Relaxed surfaces of Sc5As5S2Ca2 (I4/mmm)

Miller indices refer to the conventional cell with roughly a = 3.9 Å, c = 39.0 Å. A slab's termination, or an adsorbate's site, needn't be the most stable one. Unless it was free, the lattice is the bulk crystal's, which may come from another functional.

A (001) slab with Ca2S2 beyond the crystal's formula (5 As, 4 Ca, 4 S and 5 Sc atoms), relaxed in r2SCAN:
18
Lattice="3.9064 0 0 0 3.9064 0 0 0 37.4273" pbc="T T F"
S 0 0 7.505
Ca 1.953 1.953 7.63
Ca 0 0 10.382
S 1.953 1.953 10.468
Sc 1.953 1.953 13.238
As 0 0 13.272
Sc 0 0 15.989
As 1.953 1.953 15.975
As 0 0 18.714
Sc 1.953 1.953 18.714
Sc 0 0 21.438
As 1.953 1.953 21.453
As 0 0 24.155
Sc 1.953 1.953 24.189
Ca 0 0 27.045
S 1.953 1.953 26.959
Ca 1.953 1.953 29.797
S 0 0 29.922

A (001) slab (5 As, 2 Ca, 2 S and 5 Sc atoms), relaxed in r2SCAN:
14
Lattice="3.9064 0 0 0 3.9064 0 0 0 31.6657" pbc="T T F"
Ca 0 0 7.568
S 1.953 1.953 7.562
Sc 1.953 1.953 10.338
As 0 0 10.401
Sc 0 0 13.113
As 1.953 1.953 13.089
As 0 0 15.833
Sc 1.953 1.953 15.833
Sc 0 0 18.553
As 1.953 1.953 18.577
As 0 0 21.264
Sc 1.953 1.953 21.328
Ca 0 0 24.097
S 1.953 1.953 24.103
